Relaxed surfaces of BiLa3O6 (I213)

Miller indices refer to the conventional cell with roughly a = 11.4 Å. A slab's termination, or an adsorbate's site, needn't be the most stable one. Unless it was free, the lattice is the bulk crystal's, which may come from another functional.

A (111) slab (16 Bi, 48 La and 96 O atoms), relaxed in r2SCAN with the first 71 atoms held:
160
Lattice="16.0281 0 0 8.014 13.8807 0 0 0 27.6474" pbc="T T F"
O 4.258 0.184 11.45
O 13.74 3.595 11.45
O 15.808 7.142 11.501
O 6.044 10.102 11.45
O 17.967 10.12 11.501
O 14.309 10.5 11.501
O 7.764 0.109 11.556
O 12.052 6.669 11.556
O 4.227 7.103 11.556
La 9.784 1.291 12.027
La 4.24 4.762 12.027
La 10.018 7.828 12.027
La 18.032 7.806 12.012
La 13.772 8.243 12.012
La 16.28 11.713 12.012
Bi 8.014 4.627 12.191
Bi 16.006 4.64 12.227
Bi 20.035 11.542 12.227
Bi 12.043 11.58 12.227
La 2.237 1.022 12.408
La 6.011 1.448 12.423
La 14.025 1.426 12.408
La 11.769 4.481 12.423
La 6.263 7.952 12.423
La 7.781 11.433 12.408
O 16.28 2.451 12.714
O 10.011 12.437 12.714
O 21.793 12.874 12.714
O 18.039 5.384 12.872
O 11.672 9.447 12.872
O 18.374 12.93 12.872
O 11.769 2.056 13.272
O 3.91 2.661 13.272
O 8.111 2.653 13.284
O 6.256 5.53 13.284
O 9.675 5.698 13.284
O 8.363 9.164 13.272
O 13.991 8.042 14.363
O 18.096 8.095 14.363
O 15.997 11.624 14.363
O 6.044 0.848 14.722
O 12.272 4.811 14.722
O 5.726 8.222 14.722
O 1.939 0.866 14.772
O 14.309 1.246 14.772
O 15.778 4.736 14.828
O 20.066 11.296 14.828
O 12.241 11.73 14.828
O 7.794 11.769 14.772
La 16.28 2.459 15.284
La 17.798 5.918 15.299
La 12.254 9.389 15.299
La 10.018 12.433 15.284
La 18.032 12.454 15.299
La 21.787 12.87 15.284
Bi 4.007 2.288 15.498
Bi 12.043 2.326 15.498
Bi 7.992 9.266 15.498
Bi 16.028 9.254 15.462
La 7.781 2.179 15.68
La 10.251 5.649 15.68
La 6.011 6.053 15.68
La 14.025 6.075 15.695
La 19.783 9.108 15.695
La 14.277 12.578 15.695
O 10.011 3.183 15.985
O 5.765 3.62 15.985
O 8.266 7.078 15.985
O 11.672 0.194 16.144
O 2.346 3.676 16.144
O 10.025 10.011 16.144
O 15.971 2.071 8.047
O 22.277 12.796 8.047
O 9.836 12.894 8.047
O 4.039 2.185 8.209
O 12.116 2.405 8.209
O 7.887 9.29 8.209
O 7.755 2.249 8.714
O 10.203 5.592 8.714
O 6.084 6.04 8.714
La 12.345 0.115 8.817
La 1.941 3.132 8.817
La 10.081 3.161 8.847
La 5.711 3.57 8.847
O 13.64 5.54 8.794
La 8.25 7.15 8.847
O 20.439 9.042 8.794
La 9.756 10.634 8.817
O 14.006 13.179 8.794
Bi 0 0 8.89
La 3.744 0 9.123
Bi 7.964 0.102 9.134
La 14.156 3.242 9.123
Bi 11.958 6.846 9.134
Bi 4.12 6.933 9.134
La 6.142 10.639 9.123
La 15.689 6.785 9.263
La 18.335 10.195 9.263
La 14.06 10.781 9.263
O 17.766 7.929 9.482
O 14.012 8.411 9.482
O 16.306 11.422 9.482
O 10.224 0.874 9.794
O 3.659 4.589 9.794
O 10.159 8.418 9.794
O 16.323 4.559 9.968
O 11.814 11.346 9.968
O 19.947 11.857 9.968
O 13.895 1.018 10.105
O 1.948 1.339 10.105
O 8.199 11.524 10.105
O 6.002 3.398 11.11
O 10.084 3.499 11.11
O 7.956 6.984 11.11
O 16.128 7.266 16.54
O 14.256 10.161 16.54
O 17.699 10.335 16.54
O 19.798 6.718 16.602
O 11.947 7.257 16.602
O 16.339 13.787 16.602
O 15.924 2.537 17.568
O 21.897 12.522 17.568
O 10.263 12.702 17.568
O 7.747 2.598 18.026
O 9.904 5.41 18.026
O 14.015 5.487 17.951
O 6.391 5.873 18.026
O 20.297 9.394 17.951
O 13.773 12.881 17.951
O 4.121 2.025 18.142
O 12.214 2.556 18.142
O 7.707 9.299 18.142
La 10.011 3.08 18.435
La 5.676 3.671 18.435
La 8.355 7.13 18.435
Bi 0 0 18.626
La 12.253 0.09 18.638
La 1.965 3.224 18.638
La 9.824 10.567 18.638
Bi 12.094 6.989 18.739
Bi 19.956 6.979 18.739
Bi 16.034 13.793 18.739
La 15.824 6.78 18.891
La 18.273 10.314 18.891
La 13.987 10.667 18.891
La 14.368 3.303 18.951
La 22.012 10.792 18.951
La 11.704 13.667 18.951
O 9.988 0.736 19.052
O 3.658 4.863 19.052
O 17.99 7.851 19.121
O 10.396 8.282 19.052
O 13.832 8.257 19.121
O 16.262 11.654 19.121
O 16.268 4.668 19.53
O 11.937 11.339 19.53
O 19.88 11.754 19.53
O 14.311 0.944 19.569
O 1.676 1.015 19.569
O 8.055 11.922 19.569

A (110) slab (8 Bi, 24 La and 48 O atoms), relaxed in r2SCAN with the first 33 atoms held:
80
Lattice="9.8151 0 0 -3.2717 9.2538 0 0 0 30.356" pbc="T T F"
O 4.14 5.475 12.135
La 8.37 1.426 12.169
La 1.842 6.075 12.169
La -1.842 8.243 12.421
O 5.404 8.247 12.414
O 7.412 3.595 12.453
La 4.717 0.135 13.939
O 0.869 4.811 13.922
O 4.246 2.476 13.953
O -2.298 6.669 14.142
Bi 1.645 2.326 14.151
Bi 4.917 6.915 14.173
O 2.691 7.288 14.27
O -0.581 2.056 14.425
La -1.43 4.481 14.425
O 2.29 0.194 14.522
O 5.562 8.303 15.834
La 1.826 5.649 15.943
O 7.053 3.469 16.112
O 5.562 0.758 16.169
O 2.132 3.183 16.183
La 4.702 3.179 16.176
O 4.191 5.493 16.241
La -1.826 7.828 16.176
La 7.989 1.291 16.41
O -0.569 5.698 16.518
O -0.581 9.164 17.831
O 2.132 7.078 17.927
La 4.702 7.086 17.928
O -0.569 2.653 18.083
Bi 4.917 0.013 18.202
Bi 8.152 4.627 18.18
O 7.053 6.997 18.211
La 8.338 0.943 8.056
O 2.626 3.977 8.116
O 0.852 0.879 8.181
O -1.033 5.481 8.151
La 4.713 3.129 8.303
La -1.923 7.822 8.287
O 5.993 1.108 8.357
O 5.462 8.067 8.43
La 1.324 5.883 8.458
O 0.345 8.144 8.568
O 5.852 4.524 9.702
O 8.681 2.35 9.837
La 1.441 2.437 9.811
O 2.689 7.115 9.998
Bi 1.635 9.156 9.989
O 3.834 2.213 10.144
Bi -1.633 4.67 10.098
O 0.786 4.749 10.394
La 5.048 6.777 10.412
O -2.318 7.033 10.403
O 0.978 1.248 11.81
La 5.149 3.259 11.969
O 0.513 8.027 12.142
O 6.048 0.994 12.173
O 7.578 0.09 18.395
La 1.834 2.167 18.355
O 4.138 2.565 18.383
O -0.647 5.565 19.94
La -1.486 7.928 19.945
O 4.304 5.983 20.109
O 6.991 3.405 20.175
La 1.752 6.02 20.218
La 8.311 1.433 20.278
O 0.96 0.934 20.386
O 2.115 3.575 20.391
O 0.803 8.179 20.401
La 4.654 3.417 20.584
O 7.021 0.167 21.616
O 7.042 6.997 21.618
O 3.843 1.644 21.798
La 7.848 4.736 21.851
Bi 1.556 2.251 21.958
O -0.519 2.949 21.953
Bi 4.87 6.679 22.066
O 2.354 6.672 22.271
La 1.786 8.954 22.329
O 5.531 4.685 22.431

A (211) slab (12 Bi, 36 La and 72 O atoms), relaxed in r2SCAN with the first 49 atoms held:
120
Lattice="9.8151 0 0 0 16.0281 0 0 0 29.5345" pbc="T T F"
O 4.246 8.045 12.447
O 9.234 15.776 12.461
La 1.826 11.788 12.584
Bi 1.645 0.022 12.731
Bi 1.645 8.014 12.693
O 3.782 3.976 12.775
O 4.246 0.22 12.881
La 1.43 4.259 12.864
O 8.675 4.259 12.856
O 4.191 11.801 12.92
O 9.234 7.917 13.066
O 9.246 12.118 13.057
La 4.717 6.011 13.606
O 2.132 14.018 13.588
La 4.702 14.025 13.584
La 5.113 2.256 13.73
O 7.053 9.984 13.82
O 7.053 14.089 13.873
O 7.412 1.719 14
O 2.132 9.772 14.025
La 4.702 9.765 14.021
O 2.29 6.353 14.081
O 5.962 4.356 14.942
La 8.385 15.776 14.886
Bi 8.188 3.985 15.044
Bi 8.152 12.021 15.032
O 0.974 3.757 15.141
O 0.869 0.25 15.215
O 5.562 7.665 15.225
La 7.989 8.247 15.167
O 8.834 6.018 15.789
O 4.14 2.037 15.88
O 9.246 10.263 15.935
O 4.191 13.96 15.898
O 9.246 13.682 16.103
La 1.826 14.258 16.054
La 1.445 5.777 16.323
O 4.191 10.302 16.278
La 1.842 2.004 16.48
La 1.826 10.018 16.458
O 7.518 0.031 17.074
O 2.691 7.762 17.088
La 5.098 3.774 17.21
Bi 4.917 0 17.32
Bi 4.917 8.036 17.358
O 7.053 11.99 17.402
O 7.462 3.787 17.547
O 2.132 12.273 17.483
La 4.702 12.273 17.491
O 0.69 15.974 8.05
O 0.532 11.959 8.132
La 8.489 3.832 8.16
Bi 8.493 8.117 8.24
O 0.883 3.932 8.362
La 7.959 12.207 8.385
O 5.75 12.691 8.446
O 8.747 6.116 8.531
O 0.702 8.296 8.501
Bi 8.351 15.978 8.465
La 1.638 6.032 9.021
La 1.474 13.987 8.974
La 1.896 10.303 9.133
O 8.93 1.852 9.192
O 3.814 6.259 9.341
La 1.613 1.806 9.389
O 4.05 9.71 9.437
O 8.953 14.074 9.372
O 3.935 2.209 9.511
O 7.372 4.075 10.025
O 7.672 8.315 10.143
O 2.696 12.367 10.249
O 7.249 0.01 10.305
La 5.056 7.851 10.304
Bi 4.962 12.008 10.324
Bi 5.066 3.909 10.519
O 7.625 11.697 10.486
La 4.847 0.228 10.625
O 2.304 15.663 10.552
O 0.915 5.887 11.163
O 0.898 10.076 11.227
La 8.293 5.993 11.347
O 5.474 13.966 11.251
O 5.891 2.232 11.511
O 0.93 2.31 11.562
La 8.296 1.968 11.681
O 6.015 6 11.693
La 7.894 13.95 11.663
La 8.454 10.026 11.92
O 7.461 8.29 17.449
O 2.657 15.949 17.703
O 2.588 4.068 17.764
O 5.287 6.002 18.04
O 0.416 1.961 18.327
La 7.917 6.106 18.297
La 8.027 14.039 18.27
La 8.389 10.297 18.407
O 0.492 6.176 18.457
La 7.948 1.723 18.618
O 5.368 1.634 18.659
O 0.953 9.705 18.679
O 5.5 14.378 18.73
O 9.447 12.455 19.174
La 1.898 7.69 19.453
Bi 1.466 4.067 19.596
Bi 1.601 12.009 19.565
O 8.94 15.821 19.638
La 1.335 0.22 19.716
O 4.386 11.724 19.904
O 4.087 8.241 20.024
O 2.274 14.051 20.152
O 7.121 6.856 20.268
O 7.206 10.308 20.349
O 2.704 5.576 20.43
O 2.395 2.281 20.462
O 5.865 3.841 20.457
La 5.153 5.973 20.514
La 4.467 14.032 20.758
La 4.626 2.057 20.868
La 5.303 9.929 20.924
O 4.655 15.977 21.64
